Relaxed point defects in Zn2SiO5 (Imm2)

Each is one defect in a periodic cell, named by the atoms that it adds and removes. Nearby atoms may have rearranged, and its site needn't be the most stable one. Unless it was free, the lattice is the bulk crystal's, which may come from another functional.

Si in place of one Zn atom (O50Si11Zn19, charge -2), loosely relaxed in r2SCAN:
80
Lattice="-3.843 -5.5627 -7.6175 -3.843 5.5627 -7.6175 7.686 0 -10.1567" pbc="T T T"
O 0.026 0.067 -23.415
O 0.05 1.78 -21.382
O 0.017 -1.612 -21.333
O -2.594 -0.01 -20.555
Zn 1.739 1.721 -20.278
Zn 1.717 -1.809 -20.236
O -3.781 -0.014 -19.691
O 1.316 2.341 -18.464
O -1.435 -2.152 -18.423
O 1.189 -2.233 -18.388
O 0.006 0.061 -18.346
Zn 2.246 4.139 -18.025
Si -0.102 -1.469 -17.777
Si 0.008 1.619 -17.83
Zn 1.591 -4.045 -17.74
O -0.107 -1.559 -16.158
O -0.031 1.678 -16.211
O 2.578 3.427 -16.041
O 2.325 -3.383 -15.91
O -2.739 -0.078 -15.713
O -5.781 0.57 -15.506
Si 3.729 -3.96 -15.37
O 2.611 0.026 -15.443
O 4.996 0.05 -15.439
Si 3.907 4.065 -15.353
Zn 1.722 1.839 -15.334
Zn 1.605 -1.689 -15.224
Zn -1.823 1.525 -15.224
Zn -1.841 -1.822 -15.088
O -3.548 -0.852 -14.654
O 3.796 0.022 -14.59
O -1.295 2.167 -13.423
O 1.356 2.155 -13.402
O 1.331 -2.206 -13.326
O -0.06 -0.078 -13.251
O -1.318 -2.384 -13.236
Si 0.017 1.474 -12.763
Zn 2.172 -3.831 -12.718
Si -0.031 -1.604 -12.663
Zn -2.059 3.805 -12.718
Zn 2.167 3.796 -12.723
Zn -2.237 -3.973 -12.462
O 6.485 0.386 -11.25
O 0.049 1.563 -11.14
O -0.039 -1.634 -11.033
O 2.499 -3.309 -10.854
O -2.415 3.239 -10.918
O -5.061 3.263 -10.873
O -2.681 -3.485 -10.67
O -5.04 -0.04 -10.276
O 4.174 -0.015 -10.289
Zn -1.871 -1.851 -10.188
O -2.65 -0.032 -10.22
Si -3.702 3.935 -10.194
Zn 1.743 -1.683 -10.1
Zn -1.638 1.703 -10.055
Zn 1.768 1.683 -10.124
O 2.698 -0.015 -10.004
Si -4.084 -4.252 -9.837
O -3.86 0.032 -9.405
O -3.616 3.655 -8.62
O -3.745 -3.148 -8.515
O 1.275 -2.305 -8.266
O -1.192 2.304 -8.262
O -0.124 -0.077 -8.178
O 1.449 2.005 -8.215
O -1.381 -2.325 -8.137
Si -2.431 -3.536 -7.663
Si -0.003 -1.589 -7.611
Si 0.038 1.474 -7.628
Zn -1.687 4.224 -7.576
O -2.714 -3.157 -6.019
O 0.005 -1.654 -5.998
O 0.006 1.47 -6.004
O -2.393 3.451 -5.76
O 2.716 -0.03 -5.303
Zn -1.682 -1.602 -4.985
Zn -1.66 1.807 -5.019
O 0.14 -0.091 -3.117
O -1.415 2.096 -3.117

Si in place of one Zn atom (O50Si11Zn19, charge +1, atomic moments summing to 0.9 μB), loosely relaxed in r2SCAN:
80
Lattice="-3.843 -5.5627 -7.6175 -3.843 5.5627 -7.6175 7.686 0 -10.1567" pbc="T T T"
O -0.035 0.002 -23.504
O 0.093 1.702 -21.415
O 0.009 -1.542 -21.302
O -2.613 -0.001 -20.553
Zn 1.708 -1.656 -20.332
Zn 1.755 1.734 -20.321
O -3.794 0.006 -19.692
O 1.309 -2.226 -18.498
O -1.323 2.198 -18.487
O 1.336 2.201 -18.479
O -1.359 -2.235 -18.436
O -0.002 -0.014 -18.405
Si -0.015 -1.542 -17.851
Si 0.007 1.518 -17.854
Zn 2.003 -3.846 -17.782
Zn 2.176 3.788 -17.761
O 0.026 -1.63 -16.234
O 0.007 1.602 -16.234
O 2.454 -3.337 -15.952
O 2.54 3.313 -15.9
O 2.684 0.008 -15.454
O -5.539 0.397 -15.526
Si 3.79 -4.032 -15.39
Si 3.861 4.035 -15.307
Zn -1.633 -1.926 -15.247
Zn 1.714 -1.68 -15.231
O -2.45 -0.117 -15.193
Zn -1.684 1.719 -15.233
Zn 1.704 1.709 -15.222
O 3.853 0.016 -14.585
O -3.443 -0.191 -14.254
O -1.268 -2.3 -13.365
O 1.388 -2.198 -13.369
O -1.304 2.232 -13.385
O -0.006 -0.018 -13.302
O 1.355 2.184 -13.348
Zn 2.196 -3.845 -12.75
Si 0.032 -1.55 -12.757
Zn -2.11 -3.899 -12.701
Si 0.003 1.512 -12.746
Zn -2.115 3.838 -12.698
Zn 2.148 3.827 -12.701
O 0.014 -1.6 -11.13
O -0.017 1.569 -11.122
O -5.136 3.362 -10.863
O -5.158 -3.302 -10.802
O -2.481 -3.312 -10.841
O -2.481 3.412 -10.832
O -4.978 0.025 -10.368
O 2.693 -0.039 -10.374
O 5.063 -0.044 -10.392
Zn -1.717 -1.65 -10.257
Si -3.815 -3.953 -10.203
Zn 1.732 -1.745 -10.181
O -2.622 0.061 -10.233
Zn 1.708 1.667 -10.18
Si -3.819 4.044 -10.171
Zn -1.686 1.816 -10.089
O 3.876 -0.033 -9.525
O -3.843 0.013 -9.444
O -3.82 3.876 -8.57
O -3.755 -3.679 -8.542
O 1.231 -2.274 -8.339
O 1.38 2.004 -8.263
O -1.436 -2.425 -8.215
O -0.242 -0.089 -8.192
O -1.254 2.35 -8.244
Si -2.298 -3.752 -7.685
Si -0.07 -1.616 -7.655
Si -0.03 1.465 -7.652
Zn -2.012 4.084 -7.595
O -2.618 -3.324 -6.086
O -0.028 -1.695 -6.047
O 0.006 1.486 -6.026
O -2.455 3.415 -5.753
O -2.643 0.023 -5.28
O 2.7 -0.025 -5.307
Zn -1.706 -1.674 -5.052
Zn -1.699 1.772 -5.079
O -0.016 0.053 -2.976

Si in place of one Zn atom (O50Si11Zn19, charge -1, atomic moments summing to 0.9 μB), loosely relaxed in r2SCAN:
80
Lattice="-3.843 -5.5627 -7.6175 -3.843 5.5627 -7.6175 7.686 0 -10.1567" pbc="T T T"
O 0 0.052 -23.451
O 0.026 1.746 -21.389
O -0.035 -1.591 -21.318
O -2.621 -0.001 -20.509
Zn 1.716 1.697 -20.303
Zn 1.666 -1.795 -20.25
O -3.806 0.018 -19.652
O 1.272 2.385 -18.526
O 1.175 -2.264 -18.404
O -1.456 -2.14 -18.387
O 0.032 0.063 -18.328
Zn 2.053 4.202 -17.994
Si -0.096 -1.473 -17.786
Si 0.01 1.632 -17.849
Zn 1.542 -4.075 -17.695
O -0.072 -1.594 -16.163
O 0.058 1.731 -16.233
O 2.501 3.454 -16.026
O 2.368 -3.354 -15.94
O -2.47 0.308 -15.934
Si 3.743 -3.976 -15.381
O 2.63 0.023 -15.43
O 5.003 0.037 -15.44
O -5.527 0.387 -15.307
Zn 1.774 1.826 -15.298
Zn -1.62 1.953 -15.274
Si 3.832 4.066 -15.334
Zn 1.653 -1.689 -15.213
Zn -1.635 -2.12 -15.123
O -2.727 -0.484 -14.873
O 3.817 0.004 -14.579
O 1.367 2.131 -13.373
O -1.274 2.232 -13.397
O 1.313 -2.204 -13.327
O -0.098 -0.075 -13.257
O -1.33 -2.417 -13.222
Si 0.011 1.467 -12.755
Zn 2.162 -3.826 -12.702
Si -0.048 -1.598 -12.666
Zn -2.085 3.839 -12.657
Zn 2.119 3.8 -12.692
Zn -2.279 -3.997 -12.426
O 6.255 0.371 -11.365
O 0.031 1.54 -11.131
O -0.049 -1.619 -11.037
O -2.478 3.202 -10.882
O -5.118 3.252 -10.913
O 2.468 -3.311 -10.817
O -2.721 -3.493 -10.653
O 2.843 0.024 -10.49
O -5.049 -0.052 -10.288
Zn -1.867 -1.892 -10.179
Zn 1.775 -1.581 -10.193
O -2.659 -0.072 -10.199
Zn 1.775 1.638 -10.181
Si -3.786 3.904 -10.207
Zn -1.66 1.661 -10.07
Si -4.143 -4.29 -9.827
O 4.099 -0.031 -9.644
O -3.88 -0.021 -9.4
O -3.777 3.646 -8.621
O -3.635 -3.449 -8.417
O 1.348 -2.002 -8.3
O -1.186 2.411 -8.292
O 1.413 1.856 -8.249
O -1.276 -2.498 -8.147
O -0.397 -0.05 -8.138
Si -2.28 -3.728 -7.605
Si -0.035 -1.543 -7.618
Si -0.046 1.479 -7.628
Zn -2.108 4.07 -7.623
O -2.634 -3.243 -6
O 0.015 -1.632 -6.008
O -0.026 1.54 -6.01
O -2.492 3.397 -5.752
O 2.694 -0.017 -5.275
Zn -1.7 -1.633 -5.036
Zn -1.7 1.793 -4.989
O 0.129 -0.111 -3.088
O -1.412 2.131 -3.109

Si in place of one O atom (O49Si11Zn20, charge +2), loosely relaxed in r2SCAN:
80
Lattice="-3.843 -5.5627 -7.6175 -3.843 5.5627 -7.6175 7.686 0 -10.1567" pbc="T T T"
O -0.012 0.037 -23.439
O -0.119 -1.542 -21.268
O -0.01 1.636 -21.261
O -2.733 0.04 -20.483
Zn 1.392 2.393 -20.272
Zn 1.217 -2.278 -20.212
O -3.884 0.101 -19.588
O -1.251 2.257 -18.472
O 1.246 -2.279 -18.351
O -1.397 -2.166 -18.422
O 0.033 0.009 -18.36
O 1.39 2.26 -18.397
Si -0.069 -1.501 -17.77
Si 0.044 1.536 -17.809
Zn 2.167 -3.858 -17.692
Zn 2.168 3.923 -17.719
O -0.071 -1.569 -16.158
O 0.022 1.6 -16.195
O 2.567 -3.278 -15.897
O 2.468 3.384 -15.883
O -5.049 -0.017 -15.475
O -2.675 0.031 -15.445
O 2.608 0.015 -15.415
Si 3.869 -3.996 -15.268
Si 3.796 4.071 -15.277
Zn -1.776 -1.701 -15.198
Zn 1.667 -1.695 -15.243
Zn -1.679 1.72 -15.229
Zn 1.702 1.743 -15.191
O 3.828 -0.053 -14.638
O -3.867 0.067 -14.612
O 1.287 -2.283 -13.416
O -1.394 -2.193 -13.297
O 0.014 -0.032 -13.287
O -1.34 2.177 -13.34
O 1.327 2.207 -13.316
Zn -2.183 -3.882 -12.802
Zn 2.098 -3.857 -12.666
Si 0.011 -1.562 -12.749
Si -0.004 1.492 -12.725
Zn -2.089 3.813 -12.658
Zn 1.985 3.889 -12.648
Si -3.629 -1.2 -11.767
O 0.094 -1.662 -11.128
O -0.03 1.536 -11.099
O -2.854 -2.847 -10.989
O -2.585 3.289 -10.83
O -2.541 -0.196 -10.619
O 5.041 0.037 -10.395
O -4.004 -0.445 -10.253
O 2.689 0.057 -10.347
Si -3.896 -3.922 -10.22
Zn -1.729 1.711 -10.161
Si -3.776 4.189 -10.206
Zn 1.822 -1.685 -10.14
Zn 1.688 1.74 -10.136
Zn -1.422 -1.82 -9.995
O 3.872 0.08 -9.507
O -3.839 -3.804 -8.619
O -3.833 4.096 -8.59
O 1.42 -2.178 -8.276
O -0.036 -0.028 -8.265
O -1.433 2.152 -8.286
O 1.26 2.237 -8.276
O -1.24 -2.311 -8.197
Si -0.062 1.503 -7.698
Zn -2.157 -3.898 -7.554
Si 0.084 -1.534 -7.64
Zn -2.143 3.832 -7.593
O -0.069 1.56 -6.072
O 0.071 -1.535 -6.026
O -2.443 -3.357 -5.687
O -2.557 3.36 -5.716
O -2.739 -0.025 -5.432
Zn -1.681 -1.655 -5.174
O 2.615 0.014 -5.183
Zn -1.816 1.66 -5.182
O -1.365 -1.83 -3.226
O -1.501 2.012 -3.234
O 0.369 0.161 -3.105

Si in place of one O atom (O49Si11Zn20, charge +4), loosely relaxed in r2SCAN:
80
Lattice="-3.843 -5.5627 -7.6175 -3.843 5.5627 -7.6175 7.686 0 -10.1567" pbc="T T T"
O -0.075 0.242 -23.466
O 0.01 -1.448 -21.326
O 0.001 1.723 -21.192
O -2.607 0.012 -20.419
Zn 1.651 -1.723 -20.264
Zn 1.571 1.412 -20.031
O -3.802 0.042 -19.649
O -1.327 -2.2 -18.383
O 1.345 -2.194 -18.421
O 1.271 2.281 -18.388
O 0.051 0.032 -18.336
O -1.391 2.201 -18.312
Si 0.013 -1.511 -17.778
Zn 2.055 3.943 -17.793
Zn 2.157 -3.783 -17.7
Si -0.032 1.549 -17.72
O 0 -1.617 -16.159
O 0.022 1.603 -16.11
O 2.895 -2.922 -16.017
O 2.525 3.486 -15.943
O -4.962 -0.239 -15.79
O -2.654 -0.092 -15.394
O 2.679 0.117 -15.355
Si 3.799 4.25 -15.324
Si 3.822 -3.885 -15.168
Zn -1.723 -1.834 -15.223
Zn 1.699 -1.567 -15.183
Zn -1.678 1.603 -15.161
Zn 1.761 1.855 -15.207
O -3.922 -0.051 -14.741
O 3.944 -0.017 -14.724
O 1.274 -2.293 -13.401
O -1.407 -2.18 -13.302
O 0.071 -0.039 -13.295
O -1.304 2.14 -13.3
O 1.358 2.252 -13.333
Zn -2.097 -3.838 -12.712
Si -0.008 -1.561 -12.731
Si 0.083 1.47 -12.718
Zn -1.56 3.837 -12.57
Zn 2.196 3.838 -12.635
Zn 2.089 -3.793 -12.547
O -4.968 2.937 -11.166
O -0.03 -1.657 -11.101
O 0.06 1.553 -11.094
O -2.389 3.37 -10.87
O -2.597 -3.583 -10.801
O -5.032 -0.048 -10.485
O -2.686 -0.027 -10.461
Si -3.812 3.882 -10.35
Si -4.044 -4.168 -10.319
Zn -1.833 -1.781 -10.34
O 2.636 -0.043 -10.177
O 4.991 0.099 -10.231
Zn -1.647 1.627 -10.175
Zn 1.767 1.711 -10.094
Zn 1.657 -1.73 -10.036
O -3.846 0.013 -9.605
O 3.833 -0.015 -9.347
O -3.965 3.834 -8.77
O -3.987 -4.283 -8.715
Zn -2.048 -4.207 -8.477
O -1.564 -2.387 -8.426
O -1.401 2.065 -8.267
O 1.138 -2.421 -8.177
O 1.281 2.044 -8.181
O -0.197 -0.208 -7.883
Zn -2.23 3.743 -7.782
Si -0.25 -1.8 -7.725
Si -0.079 1.403 -7.615
O -0.534 -2.068 -6.007
O -0.104 1.46 -5.947
O -2.509 3.727 -5.861
O -2.733 0.358 -5.605
O 2.712 0.053 -5.381
Zn -0.932 -0.207 -5.271
Si -1.508 -3.03 -5.072
Zn -1.983 2.121 -5.124
O -0.292 -0.175 -3.379
O -1.454 2.199 -3.281

Si in place of one O atom (O49Si11Zn20, charge -2), loosely relaxed in r2SCAN:
80
Lattice="-3.843 -5.5627 -7.6175 -3.843 5.5627 -7.6175 7.686 0 -10.1567" pbc="T T T"
O 0.04 -0.019 -23.347
O -0.119 1.691 -21.278
O 0.018 -1.66 -21.227
Zn 1.97 -1.702 -20.504
O -2.707 -0.023 -20.492
Zn 1.581 2.045 -20.335
O -3.912 -0.045 -19.654
O 1.437 -2.164 -18.582
O -1.243 -2.263 -18.5
O 0.049 0.015 -18.381
O -1.309 2.234 -18.449
O 1.342 2.264 -18.443
Zn 2.207 -3.799 -17.869
Si 0.086 -1.543 -17.895
Si 0.013 1.538 -17.811
Zn 2.179 3.879 -17.742
O 0.075 -1.698 -16.29
O 0.046 1.666 -16.21
O -2.519 0.004 -15.96
O 2.409 -3.449 -15.942
O 2.456 3.398 -15.857
O 2.634 -0.022 -15.423
Si 3.773 -4.023 -15.273
Zn 1.695 -1.771 -15.26
Zn -1.81 -1.557 -15.323
Zn -1.819 1.543 -15.276
Zn 1.7 1.717 -15.22
Si 3.829 3.996 -15.22
O 3.84 -0.04 -14.602
O -5.087 -0.124 -14.268
O -1.302 -2.238 -13.461
O 1.35 -2.212 -13.38
O -1.348 2.208 -13.411
O 1.321 2.212 -13.355
O -4.007 -0.396 -13.253
O 0.008 -0.002 -13.299
Zn -2.168 -3.817 -12.769
Si -0.003 -1.543 -12.788
Si -0.028 1.531 -12.762
Zn -2.187 3.795 -12.696
Zn 2.145 3.835 -12.691
Zn 2.057 -3.859 -12.648
Si -4.266 -0.171 -11.519
O -4.851 1.289 -11.332
O 0.034 -1.632 -11.162
O -0.038 1.603 -11.135
O -2.574 -3.221 -10.933
O -2.689 -0.144 -10.873
O -2.649 3.186 -10.873
O 2.676 0.019 -10.366
O 5.056 0.026 -10.405
Si -3.715 -4.071 -10.162
Zn -1.688 -1.692 -10.185
Zn -1.853 1.545 -10.249
Zn 1.693 1.754 -10.159
Zn 1.73 -1.716 -10.128
Si -3.781 4.081 -10.137
O 3.88 0.055 -9.532
O -3.653 -3.99 -8.534
O -3.731 3.972 -8.509
O -1.377 2.195 -8.366
O -1.271 -2.347 -8.34
O -0.109 -0.04 -8.258
O 1.31 2.179 -8.286
O 1.393 -2.174 -8.248
Si 0.005 -1.57 -7.687
Si -0.048 1.507 -7.72
Zn -1.95 -3.952 -7.4
Zn -2.032 3.802 -7.444
O -0.055 -1.614 -6.063
O -0.064 1.555 -6.091
O -2.682 -3.191 -5.756
O -2.612 3.161 -5.675
O -2.693 -0.05 -5.346
O 2.604 -0.024 -5.29
Zn -1.695 -1.751 -4.963
Zn -1.701 1.609 -4.967
O -1.357 1.891 -3.066
O -1.463 -1.721 -3.022
O 0.477 -0.005 -3.046

Si in place of one O atom (O49Si11Zn20, charge -4, atomic moments summing to 1.8 μB), loosely relaxed in r2SCAN:
80
Lattice="-3.843 -5.5627 -7.6175 -3.843 5.5627 -7.6175 7.686 0 -10.1567" pbc="T T T"
O -0.092 0.032 -23.283
O 0.067 -1.758 -21.295
O -2.419 0.074 -20.456
Zn 1.711 1.879 -20.355
Zn 1.817 -1.987 -20.344
O -3.517 -0.091 -19.555
O 1.252 2.335 -18.454
O 1.252 -2.337 -18.446
O -1.346 -2.139 -18.41
O -1.361 2.152 -18.354
O 0.162 0.003 -18.316
Si 0.016 -1.532 -17.793
Si 0.013 1.542 -17.799
Zn 2.167 3.867 -17.76
Zn 2.141 -3.845 -17.674
O -0.014 -1.611 -16.183
O 0.04 1.623 -16.183
O -5.35 -0.027 -15.877
O 2.538 3.332 -15.913
O 2.415 -3.296 -15.823
O 4.927 0.004 -15.592
O 2.576 -0.033 -15.473
O -2.469 0.026 -15.296
Si 3.867 4.021 -15.279
Si 3.763 -3.963 -15.213
Zn 1.717 1.715 -15.197
Zn -1.671 1.772 -15.164
Zn -1.715 -1.755 -15.144
Zn 1.533 -1.697 -14.979
O 3.797 -0.023 -14.67
O -3.601 0.101 -14.445
O 3.769 -3.762 -13.612
O 1.402 2.305 -13.381
O -1.248 2.356 -13.369
O -1.406 -2.188 -13.321
O 0.134 0.114 -13.309
O 1.131 -2.048 -13.177
Zn -2.122 -3.878 -12.669
Si 0.052 1.634 -12.742
Zn 2.202 3.898 -12.672
Zn -2.12 3.975 -12.66
Zn 1.949 -3.64 -12.614
Si -0.382 -1.241 -12.43
O -1.637 -0.283 -11.602
O 0.096 1.789 -11.137
O 0.031 -1.912 -10.97
O -2.719 3.054 -10.966
O -2.745 -3.219 -10.878
Zn -1.796 1.352 -10.393
O 2.658 0 -10.281
O 5.02 0.003 -10.261
Si -3.867 3.942 -10.254
Si -3.889 -4.131 -10.207
Zn 1.685 -1.741 -10.115
Zn -1.866 -1.602 -10.138
Si -4.668 -0.026 -10.065
Zn 1.722 1.764 -10.128
O -3.179 0.024 -9.498
O 3.827 -0.027 -9.41
O -3.954 -3.949 -8.598
O -3.908 3.765 -8.647
O -1.356 2.16 -8.463
O -1.41 -2.226 -8.284
O 1.296 -2.236 -8.253
O 1.313 2.213 -8.285
O -0.02 -0.027 -8.233
Zn -2.052 3.849 -7.77
Si -0.062 -1.561 -7.674
Si -0.06 1.526 -7.733
Zn -2.088 -3.964 -7.641
O -0.088 -1.655 -6.063
O -0.114 1.669 -6.125
O -2.61 -3.339 -5.777
O -2.503 3.392 -5.822
O 2.343 0.046 -5.622
Zn -1.76 1.711 -5.152
Zn -1.776 -1.704 -5.15
O -1.512 -1.942 -3.232
O -1.519 1.801 -3.214
O 0.272 -0.084 -3.066

Si in place of one O atom (O49Si11Zn20, charge +1, atomic moments summing to 0.5 μB), loosely relaxed in r2SCAN:
80
Lattice="-3.843 -5.5627 -7.6175 -3.843 5.5627 -7.6175 7.686 0 -10.1567" pbc="T T T"
O 0 0.024 -23.477
O -0.196 -1.573 -21.315
O 0.104 1.615 -21.279
O -2.667 0.032 -20.462
Zn 1.881 1.671 -20.395
Zn 1.387 -1.794 -20.248
O -3.845 0.166 -19.637
O 1.494 2.121 -18.512
O -1.171 2.271 -18.503
O 1.213 -2.299 -18.383
O -1.446 -2.175 -18.387
O 0.011 -0.03 -18.392
Si 0.119 1.511 -17.88
Zn 2.183 3.828 -17.867
Si -0.085 -1.536 -17.78
Zn 2.107 -3.876 -17.693
O 0.079 1.589 -16.259
O -0.078 -1.588 -16.16
O 2.496 3.349 -15.991
O 2.563 -3.31 -15.882
O 4.984 -0.073 -15.492
O -5.015 -0.007 -15.425
O -2.649 0.031 -15.407
O 2.632 -0.028 -15.429
Si 3.892 -4.015 -15.28
Zn -1.609 1.708 -15.26
Si 3.779 4.059 -15.309
Zn -1.777 -1.706 -15.184
Zn 1.665 -1.727 -15.237
Zn 1.756 1.728 -15.237
O 3.82 -0.131 -14.601
O -3.839 0.09 -14.562
O 1.268 -2.338 -13.422
O -1.317 2.149 -13.355
O 1.335 2.157 -13.37
O -1.411 -2.234 -13.281
O 5.981 2.045 -13.279
O 0.007 -0.082 -13.245
Zn -2.174 -3.94 -12.987
Zn 2.232 -3.856 -12.707
Si 0.002 -1.622 -12.727
Si 0.018 1.459 -12.73
Zn -2.043 3.809 -12.702
Zn 1.996 3.822 -12.647
Si -3.729 -0.807 -11.2
O 0.107 -1.747 -11.113
O 0.026 1.572 -11.112
O -3.2 -2.462 -10.78
O -2.4 3.507 -10.806
O -2.446 -0.009 -10.584
O -5.105 -0.267 -10.524
O 5.04 -0.025 -10.355
O 2.682 0.028 -10.31
Si -4.066 -3.806 -10.181
Zn -1.719 1.788 -10.216
Si -3.722 4.259 -10.232
Zn 1.838 -1.731 -10.144
Zn 1.7 1.715 -10.093
Zn -1.418 -1.567 -9.977
O 3.879 -0.009 -9.473
O -3.888 -3.808 -8.582
O -3.778 4.191 -8.611
O -1.206 -2.337 -8.254
O 1.452 -2.177 -8.257
O -1.427 2.185 -8.308
O -0.073 -0.045 -8.235
O 1.264 2.193 -8.21
Si -0.106 1.495 -7.68
Zn -2.173 -3.89 -7.603
Si 0.089 -1.566 -7.634
Zn -2.136 3.852 -7.567
O 0.075 -1.577 -6.021
O -0.131 1.552 -6.048
O -2.441 -3.361 -5.738
O -2.539 3.36 -5.703
O 2.669 0.007 -5.274
Zn -1.659 -1.723 -5.074
Zn -1.868 1.667 -5.062
O -1.198 -2.085 -3.199
O 0.244 0.287 -3.147

Si in place of one O atom (O49Si11Zn20, charge +3, atomic moments summing to 0.5 μB), loosely relaxed in r2SCAN:
80
Lattice="-3.843 -5.5627 -7.6175 -3.843 5.5627 -7.6175 7.686 0 -10.1567" pbc="T T T"
O -0.052 0.303 -23.451
O 0.008 -1.431 -21.323
O 0.029 1.755 -21.209
O -2.616 0.008 -20.432
Zn 1.645 -1.709 -20.247
Zn 1.615 1.545 -20.09
O -3.811 0.051 -19.665
O -1.326 -2.219 -18.377
O 1.344 -2.229 -18.413
O -1.382 2.188 -18.363
O 1.281 2.279 -18.375
O 0.046 0.008 -18.304
Si 0.021 -1.539 -17.766
Zn 2.047 3.961 -17.794
Si -0.034 1.54 -17.741
Zn 2.216 -3.78 -17.622
O 0.023 -1.657 -16.149
O -0.009 1.633 -16.128
O 2.973 -2.878 -16.015
O -4.95 -0.268 -15.853
O 2.517 3.547 -15.933
O 4.876 0.437 -15.718
O -2.629 -0.132 -15.456
O 2.603 0.172 -15.322
Si 3.802 4.315 -15.322
Si 4.028 -3.781 -15.203
Zn -1.7 -1.868 -15.233
Zn 1.748 -1.587 -15.182
Zn -1.707 1.585 -15.17
Zn 1.716 1.923 -15.223
O -3.902 -0.105 -14.805
O 3.863 0.121 -14.669
O 1.271 -2.287 -13.403
O -1.411 -2.209 -13.309
O 0.04 -0.042 -13.281
O -1.331 2.136 -13.308
O 1.326 2.267 -13.331
Zn -2.141 -3.863 -12.72
Si -0.019 -1.573 -12.735
Si 0.055 1.473 -12.719
Si -5.06 2.234 -12.719
Zn 2.135 -3.808 -12.624
Zn -1.627 3.835 -12.586
Zn 2.197 3.842 -12.63
O -4.946 2.923 -11.166
O -0.036 -1.668 -11.106
O 0.039 1.556 -11.095
O -2.601 -3.584 -10.809
O -2.378 3.395 -10.849
O -5.037 -0.034 -10.392
O -2.688 -0.038 -10.417
Si -3.831 3.873 -10.361
Si -4.044 -4.17 -10.315
Zn -1.825 -1.79 -10.315
O 2.626 -0.059 -10.19
O 4.987 0.123 -10.236
Zn -1.669 1.632 -10.167
Zn 1.745 1.693 -10.094
Zn 1.651 -1.768 -10.044
O -3.844 0.004 -9.539
O 3.823 -0.011 -9.357
O -3.975 3.835 -8.773
O -3.981 -4.283 -8.708
Zn -2.053 -4.221 -8.427
O -1.55 -2.41 -8.414
O -1.417 2.061 -8.255
O 1.134 -2.428 -8.187
O 1.261 2.029 -8.173
O -0.197 -0.216 -7.982
Zn -2.246 3.744 -7.783
Si -0.247 -1.798 -7.697
Si -0.101 1.37 -7.617
O -0.506 -2.01 -6.01
O -0.144 1.381 -5.95
O -2.516 3.751 -5.862
O 2.702 0.042 -5.394
Zn -1.094 -0.301 -5.225
Zn -1.942 2.156 -5.125
O -0.319 -0.171 -3.368
O -1.442 2.222 -3.272

Si in place of one O atom (O49Si11Zn20, charge -1, atomic moments summing to 0.6 μB), loosely relaxed in r2SCAN:
80
Lattice="-3.843 -5.5627 -7.6175 -3.843 5.5627 -7.6175 7.686 0 -10.1567" pbc="T T T"
O -0.004 -0.002 -23.39
O -0.148 1.696 -21.286
O 0.005 -1.593 -21.229
O -2.728 -0.01 -20.483
Zn 1.778 -1.832 -20.429
Zn 1.499 2.048 -20.305
O -3.926 -0.047 -19.639
O -1.236 -2.243 -18.492
O 1.437 -2.146 -18.533
O 0.065 0.032 -18.393
O -1.31 2.237 -18.444
O 1.335 2.289 -18.413
Zn 2.233 -3.797 -17.859
Si 0.073 -1.511 -17.866
Si 0.01 1.548 -17.796
Zn 2.187 3.9 -17.731
O 0.052 -1.661 -16.265
O 0.031 1.651 -16.194
O 2.457 -3.391 -15.966
O -2.588 0.018 -15.908
O 2.46 3.398 -15.854
O 2.635 -0.004 -15.429
Si 3.783 -4.015 -15.275
Zn 1.688 -1.749 -15.255
Zn -1.822 -1.524 -15.313
Zn -1.823 1.547 -15.283
Zn 1.687 1.722 -15.213
Si 3.816 4.028 -15.232
O 3.83 -0.007 -14.608
O -5.127 -0.111 -14.252
O -1.307 -2.212 -13.444
O 1.347 -2.21 -13.388
O -1.339 2.201 -13.4
O 1.335 2.227 -13.35
O -3.97 -0.359 -13.326
O 0.027 0.008 -13.305
Zn -2.134 -3.819 -12.795
Si 0.006 -1.528 -12.787
Si -0.01 1.535 -12.759
Zn -2.177 3.785 -12.709
Zn 2.105 3.86 -12.67
Zn 2.037 -3.853 -12.638
Si -4.109 -0.263 -11.638
O 0.062 -1.62 -11.16
O -5.145 0.786 -11.087
O -0.001 1.607 -11.129
O -2.539 -3.254 -10.936
O -2.641 -0.15 -10.91
O -2.695 3.119 -10.903
O 2.707 0.034 -10.372
O 5.083 0.046 -10.425
Si -3.702 -4.079 -10.178
Zn -1.632 -1.732 -10.193
Zn -1.764 1.571 -10.227
Si -3.803 4.035 -10.155
Zn 1.757 -1.696 -10.128
Zn 1.727 1.761 -10.14
O 3.911 0.077 -9.545
O -3.647 -3.997 -8.552
O -3.736 3.964 -8.527
O -1.347 2.22 -8.368
O -1.257 -2.335 -8.342
O -0.11 -0.023 -8.258
O 1.342 2.189 -8.273
O 1.411 -2.156 -8.248
Si 0.021 -1.553 -7.693
Si -0.02 1.521 -7.718
Zn -2.042 3.802 -7.46
Zn -1.943 -3.927 -7.426
O -0.043 -1.613 -6.069
O -0.045 1.58 -6.092
O -2.609 -3.238 -5.714
O -2.599 3.209 -5.658
O -2.7 -0.017 -5.357
O 2.593 -0.034 -5.276
Zn -1.71 -1.693 -5.021
Zn -1.7 1.628 -5.021
O -1.457 -1.848 -3.082
O 0.388 -0.033 -3.076
O -1.324 1.961 -3.112
